Relaxed crystal structures

Cd3Zn2TeSe4 (C2), relaxed in r2SCAN+rVV10:
{"group": "C2", "cell": {"a": 13.39, "b": 6.01, "c": 9.528, "beta": 135.35}, "sites": [["Cd", "2a", 0, 0, 0], ["Cd", "4c", 0.2022, 0.0193, 0.8021], ["Zn", "4c", 0.8908, 0.4861, 0.5986], ["Te", "2b", 0, 0.7182, 0.5], ["Se", "4c", 0.0897, 0.2687, 0.8887], ["Se", "4c", 0.3001, 0.2491, 0.6839]]}
